Relaxed structures: Fm-3m Cu(110) on P-4m2 InGaAs2(100) [zincblende (110)]

8 cells of Cu(110) on 3 of InGaAs2(100), with [001] along [011]; the film is strained by +1.7% and +0.2% in the plane and −0.5% along its normal. The learned potential PET-MAD placed the film on the substrate, for up to three pairs of terminations. DFT then relaxed up to 6 Å on each side of the interface, with the rest of the substrate held and the rest of the film rigid, and the same atoms of each slab alone.

The strained slab of Fm-3m Cu(110) alone (Cu80), relaxed in r2SCAN+rVV10:
80
Lattice="4.1287 5.929 0 -8.2574 5.929 0 0 0 24" pbc="T T F"
Cu 0.157 2.417 6.445
Cu -1.908 3.899 6.445
Cu -3.972 5.381 6.445
Cu 2.222 5.382 6.445
Cu -6.037 6.863 6.445
Cu 0.157 6.864 6.445
Cu -1.907 8.346 6.445
Cu -3.971 9.829 6.445
Cu -1.908 1.676 7.57
Cu -3.972 3.158 7.57
Cu -6.036 4.641 7.57
Cu 0.157 4.641 7.569
Cu -8.101 6.123 7.57
Cu -1.908 6.123 7.57
Cu -3.972 7.605 7.569
Cu -6.036 9.088 7.569
Cu 0.156 2.418 8.86
Cu -1.908 3.901 8.86
Cu -3.972 5.383 8.86
Cu 2.221 5.383 8.86
Cu -6.037 6.865 8.86
Cu 0.156 6.865 8.86
Cu -1.908 8.347 8.86
Cu -3.973 9.829 8.86
Cu -1.909 1.678 10.099
Cu -3.973 3.16 10.099
Cu -6.037 4.642 10.099
Cu 0.156 4.642 10.099
Cu -8.102 6.125 10.099
Cu -1.909 6.125 10.099
Cu -3.973 7.607 10.099
Cu -6.037 9.089 10.099
Cu 0.155 2.42 11.364
Cu -1.91 3.902 11.364
Cu -3.974 5.384 11.364
Cu 2.219 5.385 11.364
Cu -6.038 6.867 11.364
Cu 0.155 6.867 11.364
Cu -1.91 8.349 11.364
Cu -3.974 9.831 11.364
Cu -1.91 1.68 12.619
Cu -3.974 3.162 12.619
Cu -6.039 4.644 12.619
Cu 0.154 4.644 12.619
Cu -8.103 6.126 12.619
Cu -1.91 6.126 12.619
Cu -3.975 7.609 12.619
Cu -6.039 9.091 12.619
Cu 0.155 2.42 13.849
Cu -1.91 3.902 13.849
Cu -3.974 5.384 13.849
Cu 2.219 5.384 13.849
Cu -6.038 6.867 13.849
Cu 0.155 6.867 13.849
Cu -1.91 8.349 13.849
Cu -3.974 9.831 13.849
Cu -1.908 1.677 15.074
Cu -3.972 3.159 15.074
Cu -6.037 4.642 15.074
Cu 0.156 4.642 15.074
Cu -8.101 6.124 15.074
Cu -1.908 6.124 15.074
Cu -3.972 7.606 15.074
Cu -6.037 9.088 15.074
Cu 0.156 2.415 16.369
Cu -1.909 3.897 16.369
Cu -3.973 5.38 16.369
Cu 2.22 5.38 16.369
Cu -6.037 6.862 16.369
Cu 0.156 6.862 16.369
Cu -1.909 8.344 16.369
Cu -3.973 9.826 16.369
Cu -1.91 1.673 17.485
Cu -3.974 3.156 17.485
Cu -6.038 4.638 17.485
Cu 0.154 4.638 17.485
Cu -8.103 6.12 17.485
Cu -1.91 6.12 17.485
Cu -3.974 7.602 17.485
Cu -6.039 9.085 17.485

The interface (As36Cu80Ga18In18), relaxed in r2SCAN+rVV10:
152
Lattice="4.1287 5.929 0 -8.2574 5.929 0 0 0 50.4" pbc="T T F"
As -2.07 4.101 7.42
As 2.058 4.101 7.42
As -2.07 10.031 7.42
In -4.135 5.509 8.059
In -0.006 5.509 8.059
In -4.135 11.438 8.059
Ga -2.063 2.978 9.62
Ga 2.066 2.978 9.62
Ga -2.063 8.907 9.62
As 0 1.605 9.667
As -4.128 7.534 9.667
As 0 7.534 9.667
As -2.064 4.307 11.736
As 2.065 4.307 11.736
As -2.064 10.236 11.736
In -4.128 5.923 11.759
In 0.001 5.923 11.759
In -4.128 11.852 11.759
As 0 1.602 13.808
Ga -2.064 2.965 13.808
Ga 2.064 2.965 13.808
As -4.129 7.531 13.808
As 0 7.531 13.808
Ga -2.064 8.893 13.808
In 0 0 15.873
As -2.064 4.327 15.873
As 2.064 4.327 15.873
In -4.129 5.929 15.873
In 0 5.929 15.873
As -2.064 10.256 15.873
As 0 1.602 17.937
Ga -2.064 2.965 17.937
Ga 2.064 2.965 17.937
As -4.129 7.531 17.937
As 0 7.531 17.937
Ga -2.064 8.893 17.937
In 0 0 20.001
As -2.064 4.327 20.001
As 2.064 4.327 20.001
In -4.129 5.929 20.001
In 0 5.929 20.001
As -2.064 10.256 20.001
As 0 1.602 22.066
Ga -2.064 2.965 22.066
Ga 2.064 2.965 22.066
As -4.129 7.531 22.066
As 0 7.531 22.066
Ga -2.064 8.893 22.066
In 0 0 24.13
As -2.064 4.327 24.13
As 2.064 4.327 24.13
In -4.129 5.929 24.13
In 0 5.929 24.13
As -2.064 10.256 24.13
As -0.012 1.668 26.105
Ga -2.089 8.814 26.138
Ga -6.19 8.881 26.14
Ga -2.04 3.052 26.248
As 0.035 7.577 26.193
As -4.156 7.454 26.272
In -4.151 11.776 27.983
As 1.952 4.456 28.053
As -2.154 10.146 28.178
In -4.149 5.752 28.32
As -1.967 4.295 28.412
In -0.102 6.165 28.394
As 0.327 1.387 30.075
Ga 2.044 3.118 30.058
Ga -2.485 9.408 30.545
As -0.419 7.789 30.611
Ga -0.886 3.603 30.662
As -4.683 6.707 30.747
Cu -6.864 5.854 31.809
Cu -4.714 4.443 31.916
Cu -0.582 5.769 31.928
Cu -2.624 7.247 31.87
Cu -4.658 8.912 31.869
Cu -2.795 2.82 31.995
Cu 1.435 4.382 31.992
Cu -0.766 1.346 32.079
Cu -2.675 9.595 33.148
Cu 1.432 2.137 33.181
Cu -0.689 3.631 33.196
Cu -2.7 5.093 33.19
Cu 3.489 5.094 33.203
Cu -4.755 6.601 33.203
Cu -0.666 8.036 33.22
Cu 1.388 6.556 33.276
Cu 1.409 4.346 34.448
Cu -4.77 4.353 34.43
Cu -6.831 5.861 34.41
Cu -2.72 7.344 34.426
Cu -4.765 8.817 34.42
Cu -0.642 1.397 34.473
Cu -2.716 2.877 34.47
Cu -0.668 5.838 34.468
Cu 1.422 2.149 35.674
Cu -0.653 3.626 35.687
Cu -2.726 5.12 35.686
Cu 3.486 5.105 35.687
Cu -4.779 6.585 35.675
Cu 1.403 6.581 35.716
Cu -0.658 8.07 35.685
Cu -2.708 9.562 35.662
Cu -2.717 2.888 36.948
Cu -4.785 4.372 36.948
Cu 1.416 4.363 36.949
Cu -6.848 5.856 36.938
Cu -2.723 7.339 36.944
Cu -4.778 8.817 36.94
Cu -0.649 1.404 36.953
Cu -0.661 5.845 36.958
Cu 1.41 2.146 38.205
Cu -0.654 3.628 38.205
Cu -2.718 5.11 38.205
Cu 3.475 5.11 38.205
Cu -4.783 6.593 38.205
Cu 1.41 6.593 38.205
Cu -0.654 8.075 38.205
Cu -2.718 9.557 38.205
Cu -0.653 1.404 39.434
Cu -2.718 2.886 39.434
Cu -4.782 4.368 39.434
Cu 1.411 4.368 39.434
Cu -6.846 5.851 39.434
Cu -0.653 5.851 39.434
Cu -2.718 7.333 39.434
Cu -4.782 8.815 39.434
Cu 1.412 2.143 40.659
Cu -0.652 3.626 40.659
Cu -2.716 5.108 40.659
Cu 3.477 5.108 40.659
Cu -4.78 6.59 40.659
Cu 1.412 6.59 40.659
Cu -0.652 8.072 40.659
Cu -2.716 9.555 40.659
Cu -0.652 1.399 41.954
Cu -2.717 2.881 41.954
Cu -4.781 4.364 41.954
Cu 1.412 4.364 41.954
Cu -6.846 5.846 41.954
Cu -0.653 5.846 41.954
Cu -2.717 7.328 41.954
Cu -4.781 8.81 41.954
Cu 1.411 2.14 43.07
Cu -0.654 3.622 43.07
Cu -2.718 5.104 43.07
Cu 3.475 5.104 43.07
Cu -4.782 6.586 43.07
Cu 1.411 6.586 43.07
Cu -0.654 8.069 43.07
Cu -2.718 9.551 43.07
